Relaxed structures from a DFT study of interstitial B at the 1/2⟨111⟩ 71° mixed dislocation in W (Im-3m)

They can include metastable forms and reference structures, such as a clean host or a free molecule. Learned potentials proposed many of the starting structures, and made any amorphous part.

The host alone in the dipole's cell (W609), relaxed in PBEsol:
609
Lattice="37.532 0 -0.4553 1.2473 31.2353 0.4388 0 0 8.1959" pbc="T T T"
W 36.922 8.81 -0.157
W 33.022 10.916 -0.155
W 36.726 13.341 -0.214
W 25.342 1.913 -0.13
W 33.29 2.058 -0.055
W 29.279 4.149 -0.1
W 21.42 4.219 -0.142
W 37.208 4.397 -0.071
W 25.363 6.362 -0.117
W 33.159 6.452 -0.11
W 17.566 6.561 -0.118
W 29.231 8.595 -0.121
W 21.526 8.669 -0.101
W 25.385 10.83 -0.106
W 17.797 11.056 -0.055
W 29.192 13.066 -0.135
W 21.614 13.177 -0.066
W 37.399 0.061 0.009
W 13.908 8.953 -0.039
W 6.756 9.249 0.12
W 10.371 11.446 0.058
W 6.653 13.708 0.131
W 2.994 11.273 0.212
W 26.29 24.372 0.174
W 22.369 26.709 0.159
W 22.564 31.059 0.245
W 3.523 6.744 0.343
W 26.559 28.706 0.285
W 30.724 26.583 0.444
W 30.574 30.957 0.372
W 3.838 2.419 0.469
W 34.691 28.95 0.457
W 7.911 0.322 0.568
W 7.907 4.784 0.565
W 35.304 20.107 0.642
W 34.959 24.602 0.555
W 15.943 0.062 0.672
W 20.04 2.066 0.736
W 11.978 2.424 0.666
W 35.546 11.012 0.735
W 35.432 15.554 0.689
W 31.661 17.626 0.716
W 31.445 22.164 0.695
W 27.98 1.911 0.811
W 24.043 4.155 0.781
W 31.907 4.207 0.823
W 16.131 4.413 0.751
W 27.957 6.356 0.797
W 20.171 6.474 0.791
W 35.771 6.537 0.798
W 12.288 6.76 0.789
W 24.091 8.611 0.802
W 31.803 8.641 0.782
W 16.423 8.842 0.838
W 27.934 10.818 0.789
W 20.313 10.959 0.836
W 24.13 13.098 0.822
W 31.718 13.124 0.75
W 27.919 15.289 0.785
W 24.166 17.601 0.85
W 27.91 19.725 0.783
W 35.968 2.168 0.872
W 12.826 11.303 0.92
W 16.62 13.393 0.892
W 20.399 15.504 0.875
W 16.709 17.959 0.935
W 20.52 20.069 0.919
W 24.369 22.143 0.865
W 9.076 9.259 1.008
W 9.16 13.718 0.997
W 12.926 15.843 0.955
W 9.162 18.182 1.004
W 5.338 20.391 1.029
W 12.977 20.359 0.983
W 1.452 22.523 1.032
W 16.852 22.491 0.982
W 9.16 22.655 1.007
W 20.871 24.58 1.006
W 13.052 24.835 1.013
W 5.264 24.851 1.003
W 1.271 26.945 0.972
W 17.037 26.93 1.043
W 9.16 27.111 1.008
W 5.193 29.272 0.968
W 13.122 29.268 1.047
W 5.451 11.428 1.072
W 1.678 13.475 1.123
W 5.385 15.907 1.051
W 1.591 18.018 1.079
W 25.101 26.576 1.121
W 21.138 28.942 1.104
W 1.912 8.925 1.174
W 25.245 30.956 1.188
W 2.36 4.516 1.311
W 6.277 6.861 1.318
W 29.262 28.709 1.278
W 33.258 31.059 1.316
W 2.561 0.18 1.399
W 6.558 2.53 1.437
W 29.543 24.378 1.395
W 33.459 26.722 1.403
W 37.383 29.07 1.387
W 10.575 0.283 1.526
W 37.806 20.226 1.523
W 33.909 22.313 1.539
W 37.581 24.701 1.46
W 14.682 2.297 1.61
W 10.719 4.663 1.593
W 34.229 13.221 1.635
W 37.92 15.685 1.569
W 34.143 17.763 1.59
W 30.37 19.811 1.642
W 22.698 1.971 1.667
W 30.627 1.967 1.746
W 26.66 4.128 1.706
W 18.784 4.309 1.671
W 34.549 4.293 1.742
W 22.768 6.404 1.701
W 30.556 6.388 1.711
W 14.949 6.658 1.708
W 26.66 8.584 1.706
W 18.968 8.748 1.732
W 34.368 8.715 1.681
W 30.483 10.848 1.685
W 22.843 10.88 1.73
W 26.659 13.057 1.709
W 30.436 15.331 1.662
W 26.661 17.521 1.717
W 26.745 21.98 1.705
W 11.451 9.096 1.848
W 15.3 11.17 1.795
W 19.111 13.28 1.779
W 22.894 15.396 1.758
W 15.421 15.735 1.838
W 19.201 17.846 1.822
W 22.995 19.936 1.793
W 7.911 11.514 1.931
W 11.654 13.638 1.864
W 7.902 15.95 1.929
W 11.69 18.141 1.892
W 15.507 20.28 1.878
W 7.886 20.421 1.924
W 19.398 22.396 1.876
W 4.018 22.598 1.932
W 11.729 22.629 1.912
W 23.532 24.479 1.925
W 15.649 24.765 1.922
W 7.863 24.883 1.917
W 3.913 27.032 1.891
W 11.777 27.084 1.933
W 7.84 29.328 1.903
W 4.376 9.074 2.019
W 4.16 13.613 1.998
W 4.103 18.114 1.963
W 19.689 26.826 1.963
W 23.842 28.815 2.048
W 15.781 29.173 1.978
W 19.877 31.177 2.042
W 0.517 11.131 2.071
W 27.913 26.455 2.149
W 27.909 30.917 2.146
W 0.861 6.637 2.158
W 31.981 28.82 2.245
W 35.953 31.177 2.249
W 5.245 0.282 2.342
W 1.129 2.289 2.257
W 5.096 4.655 2.27
W 36.144 26.841 2.329
W 9.261 2.533 2.429
W 36.43 22.428 2.416
W 32.297 24.494 2.371
W 13.256 0.18 2.469
W 17.369 2.176 2.541
W 9.531 6.867 2.54
W 36.726 13.341 2.518
W 32.94 15.429 2.541
W 36.627 17.897 2.472
W 32.826 19.965 2.502
W 25.342 1.913 2.602
W 29.279 4.149 2.631
W 21.42 4.219 2.59
W 13.451 4.529 2.555
W 25.363 6.362 2.615
W 33.159 6.452 2.622
W 17.566 6.561 2.614
W 29.231 8.595 2.611
W 21.526 8.669 2.631
W 36.922 8.81 2.575
W 25.385 10.83 2.626
W 33.022 10.916 2.577
W 29.192 13.066 2.597
W 25.4 15.314 2.639
W 29.167 17.531 2.582
W 29.065 21.989 2.593
W 37.399 0.061 2.741
W 33.29 2.058 2.677
W 37.208 4.397 2.661
W 13.908 8.953 2.693
W 17.797 11.056 2.678
W 21.614 13.177 2.666
W 14.137 13.515 2.74
W 17.91 15.619 2.723
W 21.684 17.724 2.705
W 25.45 19.793 2.655
W 10.371 11.446 2.79
W 10.42 15.925 2.806
W 14.206 18.062 2.779
W 6.629 18.173 2.849
W 18.024 20.182 2.768
W 10.435 20.409 2.82
W 21.912 22.286 2.753
W 6.589 22.644 2.835
W 14.294 22.57 2.815
W 18.255 24.678 2.831
W 2.66 24.786 2.824
W 10.457 24.878 2.831
W 6.541 27.091 2.815
W 2.53 29.18 2.769
W 10.478 29.326 2.844
W 6.756 9.249 2.852
W 2.994 11.273 2.944
W 6.653 13.708 2.863
W 2.88 15.809 2.904
W 2.798 20.323 2.868
W 26.29 24.372 2.906
W 22.369 26.709 2.891
W 14.401 27.02 2.856
W 18.452 29.063 2.905
W 26.559 28.706 3.017
W 22.564 31.059 2.977
W 3.523 6.744 3.075
W 30.574 30.957 3.104
W 3.838 2.419 3.201
W 30.724 26.583 3.176
W 34.691 28.95 3.189
W 7.911 0.322 3.3
W 7.907 4.784 3.297
W 34.959 24.602 3.287
W 15.943 0.062 3.404
W 11.978 2.424 3.398
W 35.432 15.554 3.421
W 31.661 17.626 3.448
W 35.304 20.107 3.374
W 31.445 22.164 3.426
W 27.98 1.911 3.543
W 20.04 2.066 3.468
W 24.043 4.155 3.513
W 16.131 4.413 3.483
W 27.957 6.356 3.529
W 20.171 6.474 3.523
W 35.771 6.537 3.53
W 12.288 6.76 3.521
W 24.091 8.611 3.534
W 31.803 8.641 3.514
W 27.934 10.818 3.521
W 35.546 11.012 3.467
W 31.718 13.124 3.482
W 27.919 15.289 3.517
W 27.91 19.725 3.515
W 35.968 2.168 3.604
W 31.907 4.207 3.555
W 16.423 8.842 3.57
W 20.313 10.959 3.568
W 24.13 13.098 3.554
W 16.62 13.393 3.624
W 20.399 15.504 3.607
W 24.166 17.601 3.582
W 24.369 22.143 3.597
W 9.076 9.259 3.741
W 12.826 11.303 3.652
W 9.16 13.718 3.728
W 12.926 15.844 3.687
W 16.709 17.959 3.667
W 9.162 18.182 3.736
W 20.52 20.069 3.651
W 12.977 20.359 3.715
W 16.852 22.491 3.714
W 9.16 22.655 3.739
W 20.871 24.58 3.738
W 13.052 24.835 3.745
W 5.264 24.851 3.735
W 1.271 26.945 3.704
W 9.16 27.111 3.74
W 5.193 29.272 3.7
W 5.451 11.428 3.804
W 5.385 15.907 3.783
W 1.591 18.018 3.811
W 5.338 20.391 3.761
W 1.452 22.523 3.764
W 17.037 26.93 3.775
W 21.138 28.942 3.836
W 13.122 29.268 3.779
W 1.912 8.925 3.906
W 1.678 13.475 3.855
W 25.101 26.576 3.853
W 25.245 30.956 3.92
W 2.36 4.516 4.043
W 29.261 28.709 4.01
W 33.258 31.059 4.048
W 2.561 0.18 4.13
W 6.277 6.861 4.05
W 29.542 24.378 4.127
W 33.459 26.722 4.135
W 37.383 29.07 4.119
W 6.558 2.53 4.168
W 37.581 24.701 4.192
W 10.576 0.283 4.258
W 14.682 2.297 4.342
W 10.719 4.663 4.325
W 37.92 15.685 4.301
W 34.143 17.763 4.322
W 37.806 20.226 4.255
W 33.909 22.313 4.271
W 22.698 1.971 4.399
W 26.66 4.128 4.438
W 18.784 4.309 4.403
W 22.768 6.404 4.433
W 30.556 6.388 4.443
W 14.949 6.658 4.44
W 26.66 8.584 4.438
W 34.368 8.715 4.413
W 30.483 10.848 4.417
W 26.659 13.057 4.441
W 34.229 13.221 4.367
W 30.436 15.331 4.394
W 26.661 17.521 4.449
W 30.37 19.811 4.373
W 26.745 21.979 4.437
W 30.627 1.967 4.478
W 34.549 4.293 4.474
W 18.968 8.748 4.464
W 22.843 10.88 4.462
W 15.3 11.17 4.526
W 19.111 13.28 4.511
W 22.894 15.396 4.49
W 22.995 19.936 4.525
W 11.452 9.096 4.58
W 11.655 13.638 4.596
W 15.421 15.735 4.57
W 19.2 17.846 4.554
W 11.69 18.141 4.624
W 15.507 20.28 4.61
W 19.398 22.396 4.608
W 11.729 22.629 4.644
W 7.863 24.883 4.649
W 3.913 27.032 4.623
W 7.84 29.328 4.635
W 7.911 11.514 4.663
W 4.16 13.613 4.729
W 7.902 15.95 4.661
W 4.103 18.114 4.695
W 7.886 20.421 4.656
W 4.018 22.598 4.664
W 23.532 24.479 4.657
W 15.649 24.765 4.654
W 19.689 26.826 4.695
W 11.777 27.084 4.665
W 15.78 29.173 4.71
W 4.376 9.074 4.751
W 0.517 11.131 4.803
W 23.842 28.815 4.78
W 19.877 31.177 4.774
W 0.861 6.637 4.89
W 27.913 26.455 4.881
W 27.909 30.917 4.878
W 1.129 2.289 4.989
W 5.096 4.655 5.002
W 31.981 28.82 4.977
W 35.953 31.177 4.981
W 5.245 0.282 5.074
W 36.43 22.428 5.148
W 32.297 24.494 5.103
W 36.144 26.841 5.061
W 13.256 0.18 5.201
W 9.261 2.533 5.161
W 36.627 17.897 5.204
W 32.826 19.965 5.234
W 25.342 1.913 5.334
W 17.369 2.176 5.273
W 21.42 4.219 5.322
W 13.451 4.529 5.287
W 25.363 6.362 5.347
W 17.566 6.561 5.346
W 9.53 6.866 5.272
W 29.231 8.595 5.343
W 36.922 8.81 5.307
W 33.022 10.916 5.309
W 29.192 13.066 5.328
W 36.726 13.341 5.25
W 32.94 15.429 5.273
W 29.167 17.531 5.314
W 29.065 21.989 5.325
W 33.29 2.058 5.409
W 29.279 4.149 5.363
W 37.207 4.397 5.393
W 33.159 6.452 5.354
W 21.526 8.669 5.363
W 13.908 8.953 5.425
W 25.385 10.83 5.358
W 17.797 11.056 5.41
W 21.614 13.177 5.398
W 25.4 15.314 5.371
W 21.684 17.724 5.437
W 25.45 19.794 5.387
W 37.399 0.061 5.473
W 10.371 11.446 5.522
W 14.137 13.515 5.472
W 17.91 15.619 5.455
W 10.42 15.925 5.538
W 14.206 18.062 5.511
W 18.024 20.182 5.5
W 21.912 22.286 5.485
W 14.294 22.57 5.547
W 6.541 27.091 5.547
W 2.53 29.18 5.501
W 6.756 9.249 5.584
W 6.653 13.708 5.595
W 2.88 15.809 5.636
W 6.629 18.173 5.581
W 2.798 20.323 5.6
W 10.435 20.409 5.552
W 6.589 22.644 5.567
W 26.29 24.372 5.638
W 18.255 24.678 5.563
W 2.66 24.786 5.556
W 10.457 24.878 5.563
W 22.369 26.709 5.623
W 14.401 27.02 5.588
W 18.452 29.063 5.637
W 10.478 29.326 5.576
W 2.994 11.273 5.676
W 26.559 28.706 5.749
W 22.564 31.059 5.709
W 3.523 6.744 5.807
W 30.574 30.957 5.836
W 3.838 2.418 5.933
W 30.724 26.583 5.908
W 34.691 28.95 5.921
W 7.911 0.322 6.032
W 7.907 4.784 6.029
W 34.959 24.602 6.019
W 15.943 0.062 6.136
W 11.978 2.424 6.13
W 35.304 20.107 6.106
W 20.04 2.066 6.2
W 24.043 4.155 6.245
W 16.131 4.413 6.215
W 31.803 8.641 6.246
W 35.546 11.012 6.199
W 31.718 13.124 6.214
W 27.919 15.289 6.249
W 35.432 15.554 6.153
W 31.661 17.626 6.18
W 27.91 19.725 6.247
W 31.445 22.164 6.158
W 27.98 1.911 6.275
W 35.968 2.168 6.336
W 31.907 4.207 6.287
W 27.957 6.356 6.261
W 20.171 6.474 6.255
W 35.771 6.537 6.262
W 12.288 6.76 6.253
W 24.091 8.611 6.265
W 16.423 8.842 6.302
W 27.934 10.818 6.253
W 20.313 10.959 6.3
W 24.13 13.098 6.286
W 20.399 15.504 6.339
W 24.166 17.601 6.313
W 24.369 22.143 6.329
W 12.826 11.303 6.384
W 16.62 13.393 6.356
W 12.926 15.843 6.419
W 16.709 17.959 6.399
W 20.52 20.069 6.383
W 12.977 20.359 6.447
W 16.852 22.491 6.446
W 1.271 26.945 6.436
W 5.193 29.272 6.432
W 9.076 9.259 6.472
W 5.451 11.428 6.536
W 9.16 13.718 6.46
W 5.385 15.907 6.515
W 1.591 18.018 6.543
W 9.162 18.182 6.468
W 5.338 20.391 6.493
W 1.452 22.523 6.496
W 9.16 22.655 6.471
W 20.871 24.58 6.47
W 13.052 24.835 6.477
W 5.264 24.851 6.467
W 17.037 26.93 6.507
W 9.16 27.111 6.472
W 13.122 29.268 6.511
W 1.912 8.925 6.638
W 1.678 13.475 6.587
W 25.101 26.576 6.585
W 21.138 28.942 6.568
W 29.262 28.709 6.742
W 25.245 30.956 6.652
W 2.36 4.516 6.775
W 6.277 6.861 6.782
W 33.258 31.059 6.78
W 2.561 0.18 6.862
W 6.558 2.53 6.901
W 29.542 24.378 6.859
W 37.581 24.701 6.924
W 33.459 26.722 6.867
W 37.383 29.07 6.851
W 10.575 0.283 6.99
W 37.92 15.685 7.033
W 37.806 20.226 6.987
W 33.908 22.313 7.003
W 22.698 1.971 7.131
W 14.682 2.297 7.074
W 18.784 4.309 7.135
W 10.719 4.663 7.057
W 34.368 8.715 7.145
W 30.483 10.848 7.149
W 34.229 13.221 7.099
W 30.436 15.331 7.126
W 34.143 17.763 7.054
W 30.37 19.811 7.106
W 30.627 1.967 7.21
W 26.66 4.128 7.17
W 34.549 4.293 7.206
W 22.768 6.404 7.165
W 30.556 6.388 7.175
W 14.949 6.658 7.172
W 26.66 8.584 7.17
W 18.968 8.748 7.196
W 22.843 10.88 7.194
W 26.659 13.057 7.173
W 19.111 13.28 7.243
W 22.894 15.396 7.222
W 26.661 17.521 7.181
W 26.745 21.98 7.169
W 11.451 9.096 7.312
W 15.3 11.17 7.258
W 11.654 13.638 7.328
W 15.421 15.735 7.302
W 19.2 17.846 7.286
W 22.995 19.936 7.257
W 15.507 20.28 7.342
W 19.398 22.396 7.339
W 7.911 11.514 7.395
W 7.902 15.95 7.393
W 4.103 18.114 7.427
W 11.69 18.141 7.356
W 7.886 20.421 7.388
W 4.018 22.598 7.396
W 11.729 22.629 7.376
W 23.532 24.479 7.389
W 15.649 24.765 7.386
W 7.863 24.883 7.381
W 19.689 26.826 7.427
W 3.913 27.032 7.355
W 11.777 27.084 7.397
W 15.781 29.173 7.442
W 7.84 29.328 7.367
W 4.376 9.074 7.483
W 0.517 11.131 7.535
W 4.16 13.613 7.462
W 23.842 28.815 7.512
W 19.877 31.177 7.506
W 0.861 6.637 7.622
W 27.913 26.455 7.613
W 27.909 30.917 7.61
W 1.129 2.289 7.721
W 5.096 4.655 7.734
W 31.981 28.82 7.709
W 35.953 31.177 7.713
W 5.245 0.282 7.806
W 32.297 24.494 7.835
W 36.144 26.841 7.793
W 13.256 0.18 7.933
W 9.261 2.532 7.893
W 36.627 17.897 7.936
W 36.43 22.428 7.88
W 17.369 2.176 8.005
W 13.451 4.529 8.019
W 9.531 6.866 8.004
W 32.94 15.429 8.005
W 29.167 17.531 8.046
W 32.826 19.965 7.966
W 25.4 15.314 8.103
W 25.45 19.793 8.119
W 29.065 21.989 8.057
W 14.137 13.515 8.204
W 17.91 15.619 8.187
W 21.684 17.724 8.169
W 14.206 18.062 8.243
W 18.024 20.182 8.232
W 21.913 22.286 8.217
W 2.53 29.18 8.233
W 10.42 15.925 8.27
W 6.629 18.173 8.313
W 2.798 20.323 8.332
W 10.435 20.409 8.284
W 6.589 22.644 8.298
W 14.294 22.57 8.279
W 18.255 24.678 8.295
W 2.66 24.786 8.288
W 10.457 24.878 8.295
W 14.401 27.02 8.32
W 6.541 27.091 8.278
W 10.478 29.326 8.308
W 2.88 15.809 8.368
W 18.452 29.063 8.369
